Relaxed structures from a DFT study of a regular Ga-O bond near the interface of amorphous Al2O3 on amorphous InGa3Zn2O8

They can include metastable forms and reference structures, such as a clean host or a free molecule. Learned potentials proposed many of the starting structures, and made any amorphous part.

A reaction's end (Al52Ga30H2In10O159Zn20), relaxed in r2SCAN:
273
Lattice="11 0 0 0 11 0 0 0 25.3497" pbc="T T T"
O 7.837 9.35 0.132
Ga 8.46 3.793 0.224
O 0.239 9.93 0.245
In 2.63 4.042 0.487
Zn 7.473 0.251 0.655
Zn 3.595 0.735 0.672
O 6.848 6.726 0.866
O 5.177 8.454 0.855
Ga 9.531 9.068 0.855
H 4.854 9.366 0.88
O 3.882 5.676 0.99
Ga 3.429 7.524 1.046
Ga 5.689 5.184 1.076
O 9.16 5.263 1.208
In 0.055 6.206 1.226
O 1.518 7.791 1.186
O 5.85 3.222 1.261
O 9.052 2.68 1.617
H 6.727 7.309 1.645
O 3.032 2.346 1.679
Zn -0.001 2.886 1.66
O 0.396 0.964 1.77
O 3.264 10.143 1.756
Zn 1.381 9.826 1.882
O 8.926 10.51 2.112
O 6.228 0.335 2.192
O 0.956 4.454 2.256
O 9.798 7.769 2.267
Ga 6.012 2.075 2.662
Zn 8.332 6.328 2.714
O 5.828 5.552 2.962
O 3.799 7.78 2.954
Ga 10.215 0.387 3.103
O 7.178 7.902 3.2
Zn 8.748 3.565 3.267
Ga 2.785 1.977 3.449
Ga 3.759 9.784 3.505
In 7.222 9.954 3.453
Ga 5.503 7.315 3.629
O 0.306 9.825 3.577
O 0.833 6.682 3.835
O 4.606 2.505 3.898
Ga 10.618 8.072 3.915
O 7.254 2.444 3.962
Zn 4.665 4.54 4.013
O 2.811 0.308 4.141
Ga 1.212 4.772 4.065
O 9.943 1.819 4.288
O 8.682 5.162 4.262
O 5.351 9.609 4.408
Zn 2.627 7.127 4.463
O 1.696 2.904 4.561
O 2.998 5.199 4.728
O 8.575 10.636 4.921
Zn 1.49 10.364 5.121
Ga 8.235 1.468 5.227
O 2.837 8.907 5.166
O 5.065 7.183 5.411
Ga 5.421 2.396 5.609
O 9.946 7.982 5.595
O 5.848 4.209 5.698
O 0.416 4.654 5.787
Zn 10.649 2.845 5.873
O 6.572 1.066 6.101
Ga 4.493 8.832 6.108
In 7.785 4.924 6.168
O 8.694 2.815 6.518
In 2.346 3.842 6.533
Zn 10.68 6.32 6.54
Zn 4.75 5.738 6.58
In 9.064 9.553 6.693
O 0.431 10.315 6.67
O 3.971 2.419 6.758
O 4.486 10.432 7.072
O 7.044 9.133 7.247
O 0.919 2.406 7.44
O 1.274 7.075 7.391
O 9.137 5.701 7.457
Ga 6.272 10.784 7.464
Ga 0.793 8.757 7.724
Zn 1.501 0.529 7.779
O 3.433 5.084 7.775
O 6.288 5.922 7.764
O 4.141 8.051 7.952
O 8.801 0.232 8.108
Ga 4.417 1.95 8.471
In 8.052 2.215 8.529
O 10.069 8.828 8.463
O 6.114 1.219 8.701
Zn 2.77 6.687 8.699
In 6.152 7.808 8.82
O 1.943 9.636 8.816
Ga 3.82 9.804 8.8
O 3.143 0.769 8.957
Ga 0.393 2.72 9.218
Ga 5.588 4.813 9.152
O 7.214 3.969 9.298
Zn 8.829 5.124 9.254
O 9.69 3.226 9.542
O 5.53 9.757 9.629
O 0.226 0.877 9.742
O 4.516 3.325 9.685
O 1.614 3.948 9.844
Ga 9.574 10.931 9.802
Ga 9.496 7.916 9.939
O 7.771 7.344 10.019
O 4.913 6.285 10.056
Zn 1.872 0.076 10.393
O 10.072 6.237 10.361
Zn 6.324 0.279 10.578
O 8.22 1.028 10.586
O 2.059 6.946 10.593
Ga 3.087 3.369 10.843
O 9.815 9.483 10.998
In 0.735 5.394 11.207
O 3.03 9.793 11.215
O 2.468 1.757 11.517
In 9.181 2.621 11.687
Zn 7.877 6.322 11.757
Ga 4.49 6.368 11.84
Ga 2.216 8.298 11.866
O 5.335 1.043 12.064
O 0.013 3.55 12.093
O 3.547 4.687 12.068
O 8.237 4.481 12.163
Zn 3.696 0.165 12.473
O 6.128 6.902 12.48
O 10.312 1.048 12.816
Ga 1.085 1.54 12.788
Ga 9.891 9.139 12.859
O 3.52 7.515 12.969
O 8.556 7.85 12.985
O 0.67 8.363 12.985
O 0.694 5.676 13.3
Ga 6.219 1.866 13.413
O 2.006 0.026 13.456
O 8.064 2.122 13.629
Ga 6.804 8.258 13.576
O 6.021 3.68 13.676
Zn 4.141 4.119 13.778
Al 7.859 4.106 13.844
O 6.624 10.056 13.785
Al 0.199 4.088 13.871
O 1.419 2.792 14.024
Al 0.759 7.102 14.275
O 9.742 10.036 14.459
Ga 9.478 0.952 14.591
O 9.566 4.047 14.605
O 7.536 5.619 14.812
Al 3.802 7.542 14.825
O 4.25 5.732 14.993
O 5.561 1.373 15.124
O 5.825 7.638 15.118
O 3.471 9.34 15.094
Al 2.092 10.487 15.116
O 2.151 6.859 15.272
O 10.396 7.302 15.34
Al 6.528 10.858 15.326
O 3.358 3.453 15.512
Al 5.916 5.818 15.636
Al 8.838 6.505 15.721
Al 1.551 2.539 15.797
O 0.892 4.332 15.812
Al 2.587 5.166 15.829
O 8.113 0.4 15.925
O 10.605 1.935 15.873
O 2.367 0.978 16.01
Al 10.017 9.013 15.968
O 0.763 9.666 16.004
O 8.333 8.221 16.097
Al 4.862 2.717 16.166
Al 9.868 3.58 16.38
O 5.88 4.151 16.488
O 5.828 9.82 16.537
Al 6.677 8.235 16.767
Al 4.163 9.384 16.759
O 9.079 5.21 16.945
O 8.178 2.9 16.966
O 4.129 7.664 17.005
O 6.761 6.387 17.204
Al 7.399 4.456 17.374
Al 8.055 1.234 17.496
O 2.683 5.319 17.577
O 2.983 10.232 17.619
O 4.424 1.96 17.655
O 1.674 2.606 17.738
Al 1.245 9.652 17.734
Al 2.797 1.054 17.884
Al 2.953 6.99 18.121
O 10.298 9.153 18.059
O 10.459 3.509 18.176
O 1.51 7.994 18.23
Al 1.336 4.361 18.349
O 6.652 0.639 18.375
O 9.505 0.87 18.442
O 1.025 0.244 18.544
Al 0.057 1.84 18.499
O 6.978 8.548 18.497
O 0.268 5.759 18.6
Al 9.603 5.083 18.94
Al 7.377 6.849 18.957
Al 10.875 7.467 18.954
O 7.635 4.796 19.104
O 9.127 6.888 19.085
Al 5.254 1.563 19.201
Al 9.606 10.312 19.306
O 4.757 9.39 19.547
Al 6.497 9.999 19.522
O 3.468 0.984 19.658
O 3.58 6.795 19.738
O 2.063 4.264 20.067
O 6.071 6.448 20.106
O 0.62 1.937 20.208
O 6.042 2.929 20.161
O 8.142 10.243 20.223
Al 1.159 0.187 20.434
Al 6.282 4.713 20.543
Al 4.994 7.867 20.523
O 5.763 0.466 20.635
O 2.256 9.756 20.609
Al 3.916 10.532 20.648
O 9.921 4.719 20.663
O 0.309 7.513 20.676
O 10.621 10.342 20.713
Al 3.085 5.529 20.844
Al 1.458 3.042 21.23
O 6.426 8.767 21.258
Al 6.706 1.799 21.48
O 4.517 4.702 21.526
Al 0.188 5.826 21.522
Al 1.849 8.171 21.528
O 8.368 2.418 21.926
O 1.927 6.279 21.928
O 3.768 8.117 21.865
Al 7.765 9.656 21.868
Al 8.995 4.247 22.13
O 7.292 4.91 22.052
O 1.129 0.463 22.234
O 2.82 2.469 22.262
O 0.576 3.999 22.379
Al 10.756 10.234 22.535
O 4.005 10.962 22.473
Al 4.256 3.388 22.692
O 9.249 9.114 22.667
O 7.258 0.219 22.77
O 9.94 6.008 22.774
O 5.72 2.402 22.853
Al 2.584 0.843 23.043
O 0.919 8.875 23.002
Al 8.617 1.486 23.445
Al 6.729 5.777 23.506
Al 9.409 7.508 23.467
Al 4.305 8.06 23.508
Al 5.515 10.955 23.453
O 10.077 0.534 23.828
O 7.74 7.18 23.827
O 9.393 3.684 23.904
O 5.304 6.687 23.915
O 5.611 9.255 23.851
Al 0.165 3.977 24.058
O 4.168 3.516 24.451
O 2.936 8.161 24.604
O 2.165 0.552 24.696
Al 5.833 2.649 24.784
O 6.776 4.481 24.789
Al 1.13 8.459 24.757
O 5.222 0.892 24.937
O 7.625 1.918 24.873
Al 6.59 8.123 24.938
O 1.059 5.186 24.974
O 10.376 7.707 24.951
O 0.585 2.606 25.086
Al 0.444 0.777 25.203

A reaction's end (Al52Ga30H2In10O159Zn20), relaxed in r2SCAN:
273
Lattice="11 0 0 0 11 0 0 0 25.3497" pbc="T T T"
Ga 8.347 3.882 0.249
In 2.535 3.901 0.332
O 7.861 9.37 0.254
O 0.296 9.9 0.289
Zn 7.341 0.265 0.647
Zn 3.639 0.759 0.682
O 5.645 7.166 0.775
Ga 5.59 5.21 1.02
Ga 3.422 7.303 1.021
Ga 9.586 9.117 0.964
O 3.718 5.436 1.114
O 5.91 3.191 1.243
O 8.858 5.483 1.165
O 1.512 7.715 1.204
In 10.918 6.19 1.285
O 9.047 2.843 1.619
O 0.377 0.991 1.742
O 2.966 2.339 1.708
Zn 10.996 2.881 1.668
O 3.318 10.166 1.75
Zn 1.478 9.719 1.898
O 8.991 10.538 2.177
O 6.269 0.363 2.268
O 0.689 4.5 2.404
O 9.859 7.8 2.356
Ga 6.086 2.118 2.68
Zn 8.277 6.403 2.805
O 3.914 7.821 2.777
O 5.996 5.514 2.855
Ga 10.305 0.398 3.137
O 7.25 8.003 3.142
Zn 8.763 3.691 3.28
Ga 5.604 7.306 3.339
Ga 2.827 2.045 3.482
Ga 3.865 9.917 3.471
In 7.311 10.016 3.507
O 0.399 9.848 3.598
O 4.665 2.561 3.895
O 0.957 6.75 3.932
O 7.326 2.498 3.979
Zn 4.759 4.59 3.952
Ga 10.718 8.1 3.98
Ga 1.248 4.841 4.12
O 2.88 0.384 4.174
O 10.037 1.848 4.294
O 8.747 5.249 4.329
Zn 2.805 7.161 4.35
O 5.425 9.773 4.425
O 1.756 2.968 4.618
O 3.098 5.228 4.71
O 2.952 8.947 5.047
O 8.648 10.695 4.98
Zn 1.596 10.374 5.134
Ga 8.336 1.541 5.23
O 5.124 7.237 5.17
Ga 5.488 2.473 5.602
O 5.911 4.278 5.662
O 10.045 8.029 5.661
Zn 10.749 2.893 5.864
O 0.524 4.711 5.873
Ga 4.608 8.874 5.992
O 6.667 1.181 6.144
In 7.834 4.991 6.225
Zn 4.819 5.88 6.433
O 8.791 2.878 6.517
In 2.449 3.885 6.562
Zn 10.754 6.352 6.608
In 9.134 9.591 6.724
O 0.567 10.317 6.71
O 4.05 2.45 6.772
O 4.538 10.468 7.02
O 7.098 9.185 7.242
Ga 6.318 10.832 7.392
O 0.976 2.457 7.465
O 9.193 5.773 7.509
O 1.35 7.07 7.493
O 6.328 6.036 7.67
Zn 1.545 0.594 7.776
O 3.659 5.109 7.773
O 4.222 8.068 7.806
Ga 0.87 8.764 7.781
O 8.874 0.273 8.102
Ga 4.459 1.935 8.482
In 8.047 2.228 8.48
O 10.134 8.876 8.504
O 6.137 1.173 8.724
Zn 2.905 6.729 8.715
Ga 3.872 9.803 8.704
In 6.194 7.843 8.795
O 3.163 0.759 8.937
O 2.035 9.565 8.912
Ga 5.459 4.851 8.951
O 7.136 4.008 9.09
Ga 0.378 2.749 9.227
Zn 8.787 5.14 9.264
O 9.655 3.233 9.536
O 4.524 3.315 9.689
O 5.489 9.706 9.668
O 0.257 0.897 9.753
O 1.633 3.976 9.815
Ga 9.607 10.94 9.803
Ga 9.523 7.92 9.941
O 4.87 6.319 9.976
O 7.798 7.342 10.004
Zn 1.91 0.066 10.392
O 10.08 6.241 10.386
Zn 6.311 0.24 10.584
O 8.215 0.999 10.584
O 2.129 6.965 10.63
Ga 3.095 3.371 10.83
O 9.821 9.488 11.014
In 0.783 5.431 11.168
O 3.004 9.833 11.339
O 2.462 1.79 11.547
In 9.142 2.594 11.66
Zn 7.867 6.32 11.745
Ga 4.452 6.388 11.774
Ga 2.215 8.319 11.915
O 0.004 3.538 11.988
O 5.322 1.047 12.058
O 3.523 4.705 12.051
O 8.238 4.471 12.154
O 6.101 6.906 12.422
Zn 3.679 0.202 12.533
O 10.298 1.104 12.839
Ga 1.076 1.595 12.809
Ga 9.871 9.12 12.864
O 3.514 7.492 12.988
O 8.528 7.842 12.983
O 0.654 8.352 13.018
O 0.63 5.665 13.29
Ga 6.189 1.888 13.401
O 1.965 0.1 13.502
Ga 6.764 8.253 13.539
O 8.033 2.134 13.63
O 5.994 3.701 13.659
Al 0.072 4.072 13.702
Al 7.835 4.102 13.835
Zn 4.114 4.155 13.769
O 6.599 10.051 13.767
O 1.304 2.874 14.084
Al 0.722 7.075 14.289
O 9.731 10.04 14.45
Ga 9.46 0.957 14.593
O 9.561 4.041 14.605
O 7.523 5.619 14.793
Al 3.768 7.521 14.828
O 4.23 5.723 15.019
O 5.534 1.376 15.11
O 5.794 7.633 15.087
O 3.393 9.332 15.077
Al 2.027 10.5 15.131
O 2.117 6.808 15.274
Al 6.508 10.863 15.302
O 10.364 7.3 15.354
O 3.323 3.445 15.504
Al 5.904 5.806 15.618
Al 8.799 6.512 15.735
O 8.094 0.388 15.917
O 10.57 1.914 15.899
Al 1.483 2.523 15.852
Al 2.585 5.144 15.884
O 2.337 0.973 16.04
Al 9.983 9.018 15.966
O 0.717 9.681 16.041
O 0.889 4.298 16.127
O 8.297 8.234 16.089
Al 4.829 2.712 16.161
Al 9.878 3.582 16.4
O 5.866 4.138 16.469
O 5.781 9.831 16.506
Al 6.624 8.235 16.733
Al 4.112 9.403 16.713
O 9.049 5.197 16.935
O 8.163 2.885 16.956
O 4.112 7.688 16.988
O 6.737 6.393 17.172
Al 7.378 4.432 17.364
Al 8.059 1.226 17.485
O 2.718 5.335 17.627
O 4.403 1.964 17.659
O 2.971 10.222 17.656
O 1.631 2.539 17.806
Al 1.216 9.651 17.771
Al 2.777 1.047 17.926
Al 2.956 7.016 18.131
O 10.266 9.137 18.094
O 10.393 3.474 18.222
Al 1.253 4.358 18.219
O 1.487 7.982 18.222
O 6.629 0.631 18.337
O 9.45 0.826 18.504
O 6.926 8.559 18.459
O 0.985 0.214 18.613
Al 0.017 1.817 18.574
O 0.207 5.755 18.585
Al 9.55 5.077 18.949
Al 7.335 6.852 18.928
Al 10.839 7.459 18.937
O 7.592 4.814 19.079
O 9.083 6.891 19.082
Al 5.236 1.588 19.212
Al 6.476 10.089 19.375
Al 9.55 10.254 19.359
O 3.503 0.968 19.672
O 4.833 9.38 19.683
O 3.558 6.842 19.759
O 1.953 4.237 20.01
O 6.082 2.933 20.106
O 6.057 6.476 20.103
O 8.048 10.061 20.238
O 0.544 1.893 20.292
Al 1.084 0.155 20.504
Al 6.21 4.719 20.527
O 5.804 0.493 20.643
Al 4.995 7.852 20.649
O 2.231 9.765 20.607
O 9.85 4.714 20.676
Al 3.05 5.458 20.697
O 0.277 7.53 20.66
Al 3.908 10.529 20.694
O 10.538 10.319 20.788
Al 1.394 3.058 21.234
O 4.474 4.599 21.342
Al 6.626 1.879 21.498
Al 0.091 5.851 21.495
Al 1.822 8.179 21.517
O 6.311 8.589 21.691
O 1.882 6.241 21.839
O 3.673 8.167 21.908
Al 7.698 9.563 21.907
O 8.327 2.353 21.983
O 7.266 4.902 22.03
Al 8.938 4.205 22.144
O 2.755 2.44 22.238
O 1.12 0.368 22.305
O 0.506 4.019 22.396
O 4.032 10.931 22.527
Al 10.723 10.168 22.61
O 9.189 9.057 22.732
Al 4.108 3.468 22.789
O 9.873 6.07 22.761
O 7.214 0.088 22.874
O 5.682 2.519 22.855
H 2.452 5.517 22.996
O 0.908 8.797 23.048
Al 2.586 0.842 23.066
Al 8.542 1.348 23.464
O 3.101 4.957 23.55
Al 6.679 5.766 23.461
O 5.082 6.414 23.491
Al 4.314 7.987 23.503
Al 5.506 10.778 23.54
H 3.927 5.596 23.642
Al 9.33 7.485 23.573
O 10.045 0.471 23.874
O 9.302 3.8 23.941
Al 0.061 3.979 24.073
O 7.654 7.116 24.056
O 5.482 9.134 24.201
O 4.109 3.065 24.576
O 2.968 7.983 24.644
O 2.193 0.541 24.724
Al 5.818 2.537 24.79
O 6.66 4.576 24.818
Al 1.124 8.383 24.807
O 7.629 1.936 24.873
O 5.358 0.747 25.003
O 0.585 2.593 25.044
O 10.326 7.72 25.022
O 0.871 5.165 25.071
Al 6.672 8.175 25.122
Al 0.47 0.751 25.228

A reaction's end (Al52Ga30H2In10O159Zn20), relaxed in r2SCAN:
273
Lattice="11 0 0 0 11 0 0 0 25.3497" pbc="T T T"
O 7.802 9.316 0.113
Ga 8.354 3.779 0.263
O 0.24 9.895 0.324
In 2.595 4.008 0.385
Zn 7.253 0.179 0.588
Zn 3.595 0.69 0.691
O 6.052 7.131 0.765
Ga 9.484 9.072 0.903
Ga 3.197 7.093 0.958
Ga 5.736 5.164 1.098
O 5.956 3.196 1.246
O 8.743 5.405 1.181
In 10.776 6.154 1.235
O 1.403 7.634 1.205
H 6.525 7.522 1.546
O 9.135 2.787 1.614
Zn 0.09 2.877 1.646
O 3.894 5.217 1.626
O 2.942 2.336 1.662
O 0.39 0.967 1.77
Zn 1.427 9.66 1.93
O 3.232 10.207 1.86
O 8.909 10.51 2.12
O 6.187 0.339 2.236
O 9.74 7.765 2.327
O 0.667 4.536 2.401
Ga 6.061 2.095 2.674
O 3.897 7.707 2.659
Zn 8.186 6.311 2.888
O 6.098 5.538 2.953
O 7.112 7.992 3.011
Ga 10.225 0.392 3.083
Zn 8.83 3.626 3.284
Ga 2.765 2.045 3.449
Zn 4.416 4.616 3.506
Ga 5.504 7.282 3.503
Ga 3.827 10.003 3.545
In 7.243 10.003 3.481
O 0.303 9.826 3.584
O 4.615 2.614 3.829
O 7.325 2.487 3.924
O 0.859 6.768 3.977
Ga 10.594 8.088 3.958
Ga 1.165 4.863 4.137
Zn 2.719 7.184 4.246
O 2.847 0.445 4.274
O 9.989 1.817 4.287
O 8.816 5.192 4.35
O 5.383 9.701 4.439
O 1.7 2.988 4.577
O 3.029 5.26 4.696
O 2.89 8.954 4.991
O 8.575 10.675 4.951
Zn 1.5 10.372 5.1
Ga 8.272 1.522 5.213
O 5.032 7.239 5.266
Ga 5.432 2.546 5.542
O 9.897 8.009 5.63
O 5.952 4.278 5.68
Zn 10.712 2.856 5.862
O 0.47 4.691 5.894
O 6.562 1.174 6.037
Ga 4.479 8.851 6.053
In 7.838 4.949 6.234
Zn 4.805 5.736 6.37
O 8.755 2.833 6.513
In 2.398 3.884 6.547
Zn 10.703 6.367 6.576
O 4.01 2.473 6.738
In 9.081 9.604 6.722
O 0.485 10.301 6.684
O 4.445 10.472 7.018
O 7.039 9.221 7.24
Ga 6.231 10.857 7.307
O 0.949 2.425 7.455
O 9.167 5.767 7.516
O 1.292 7.088 7.471
O 6.271 6.06 7.674
Zn 1.519 0.558 7.771
O 3.603 5.109 7.759
Ga 0.81 8.771 7.786
O 4.13 8.103 7.862
O 8.878 0.287 8.096
Ga 4.436 1.968 8.449
In 8.028 2.224 8.491
O 10.078 8.873 8.506
O 6.111 1.179 8.666
Zn 2.856 6.717 8.687
In 6.145 7.863 8.787
Ga 3.823 9.84 8.752
Ga 5.446 4.874 8.949
O 1.959 9.659 8.865
O 3.152 0.797 8.952
O 7.119 4.014 9.081
Ga 0.359 2.746 9.213
Zn 8.764 5.133 9.268
O 9.64 3.241 9.535
O 4.511 3.333 9.674
O 5.448 9.719 9.687
O 0.222 0.916 9.782
O 1.61 3.974 9.814
Ga 9.588 10.938 9.799
O 4.846 6.326 9.988
O 7.741 7.381 10.022
Ga 9.471 7.932 9.951
Zn 1.881 0.112 10.402
O 10.009 6.247 10.419
Zn 6.299 0.25 10.549
O 8.196 1.009 10.575
O 2.046 6.981 10.584
Ga 3.084 3.381 10.821
O 9.805 9.495 11.022
In 0.738 5.432 11.155
O 2.978 9.832 11.291
O 2.466 1.798 11.557
In 9.146 2.587 11.665
Zn 7.881 6.313 11.743
Ga 4.484 6.371 11.787
Ga 2.2 8.309 11.879
O 10.992 3.546 11.994
O 5.335 1.038 12.056
O 3.534 4.702 12.052
O 8.228 4.46 12.163
Zn 3.693 0.182 12.5
O 6.118 6.877 12.46
Ga 1.095 1.575 12.829
O 10.314 1.096 12.852
Ga 9.879 9.12 12.871
O 3.516 7.497 12.953
O 8.544 7.832 12.995
O 0.663 8.354 13.014
O 0.646 5.666 13.285
Ga 6.202 1.869 13.407
O 2.002 0.082 13.506
O 8.047 2.126 13.637
Ga 6.785 8.24 13.559
O 5.999 3.681 13.682
Al 0.086 4.074 13.706
Zn 4.119 4.141 13.769
Al 7.84 4.093 13.847
O 6.607 10.037 13.784
O 1.321 2.874 14.081
Al 0.741 7.075 14.284
O 9.748 10.031 14.465
Ga 9.477 0.95 14.604
O 9.575 4.047 14.614
O 7.53 5.606 14.816
Al 3.783 7.513 14.785
O 4.245 5.722 15.012
O 5.547 1.363 15.119
O 5.804 7.626 15.108
O 3.428 9.305 15.094
Al 2.066 10.485 15.141
O 2.141 6.816 15.267
Al 6.518 10.85 15.317
O 10.384 7.288 15.353
O 3.339 3.446 15.511
Al 5.91 5.804 15.64
Al 8.821 6.5 15.736
Al 1.516 2.537 15.848
O 8.106 0.387 15.919
O 10.592 1.918 15.907
Al 2.607 5.158 15.897
O 2.349 0.974 16.037
Al 10.008 9 15.975
O 0.751 9.655 16.037
O 0.919 4.306 16.121
O 8.315 8.218 16.102
Al 4.848 2.708 16.162
Al 9.897 3.584 16.403
O 5.873 4.138 16.49
O 5.807 9.818 16.531
Al 4.142 9.364 16.736
Al 6.644 8.219 16.758
O 8.178 2.89 16.958
O 9.068 5.199 16.952
O 4.165 7.666 17.071
O 6.758 6.379 17.202
Al 7.395 4.438 17.372
Al 8.071 1.229 17.482
O 2.753 5.333 17.644
O 2.996 10.217 17.642
O 4.417 1.96 17.66
O 1.667 2.55 17.811
Al 1.25 9.627 17.764
Al 2.794 1.039 17.912
O 10.297 9.112 18.085
O 10.42 3.471 18.216
Al 1.294 4.366 18.235
Al 3.003 6.997 18.208
O 6.644 0.64 18.341
O 1.532 7.975 18.263
O 9.482 0.825 18.472
Al 0.044 1.813 18.542
O 6.961 8.551 18.483
O 1.01 0.203 18.585
O 0.232 5.752 18.552
Al 9.59 5.07 18.946
Al 7.362 6.852 18.96
Al 10.88 7.439 18.966
O 7.613 4.788 19.102
O 9.111 6.878 19.122
Al 5.242 1.577 19.21
Al 9.579 10.257 19.324
Al 6.485 10.071 19.394
O 3.5 0.958 19.667
O 4.831 9.349 19.685
O 3.563 6.817 19.858
O 1.98 4.294 20.083
O 6.074 6.456 20.134
O 6.04 2.922 20.163
O 8.083 10.127 20.213
O 0.588 1.886 20.254
Al 1.114 0.14 20.47
Al 6.276 4.703 20.53
O 5.803 0.461 20.616
O 2.246 9.741 20.623
O 9.924 4.686 20.658
O 0.359 7.437 20.686
Al 5.027 7.854 20.707
O 10.574 10.294 20.747
Al 3.911 10.514 20.68
Al 3.058 5.496 20.885
Al 1.43 3.03 21.222
Al 6.716 1.777 21.481
O 4.503 4.661 21.538
Al 0.207 5.758 21.54
Al 1.848 8.149 21.561
O 6.389 8.639 21.624
O 8.379 2.367 21.908
Al 7.745 9.633 21.884
O 7.297 4.87 22.033
O 1.934 6.226 22.044
O 3.697 8.167 21.97
Al 8.992 4.207 22.109
O 2.794 2.433 22.239
O 1.111 0.395 22.27
O 0.535 3.94 22.405
O 4.018 10.966 22.491
Al 10.723 10.197 22.579
Al 4.249 3.323 22.684
O 9.225 9.067 22.683
O 7.242 0.179 22.808
O 5.728 2.361 22.849
O 9.944 5.957 22.769
O 0.882 8.812 23.046
Al 2.564 0.817 23.061
Al 6.723 5.766 23.448
Al 8.636 1.516 23.486
Al 9.459 7.465 23.466
Al 5.508 10.952 23.493
Al 4.234 8.14 23.613
O 5.407 6.845 23.692
O 10.057 0.486 23.862
O 9.3 3.595 23.902
O 7.843 7.036 23.937
Al 0.06 3.855 24.066
H 2.533 6.092 24.065
O 5.474 9.322 24.161
O 4.146 3.354 24.445
O 2.179 0.484 24.71
Al 6.662 8.113 24.707
Al 5.815 2.623 24.792
O 6.659 4.541 24.779
O 3.143 5.875 24.787
O 2.941 8.383 24.784
Al 1.095 8.47 24.827
O 7.604 1.928 24.893
O 5.265 0.873 24.995
O 0.607 2.513 25.042
O 10.332 7.716 24.986
O 0.732 5.053 25.102
Al 0.462 0.715 25.247
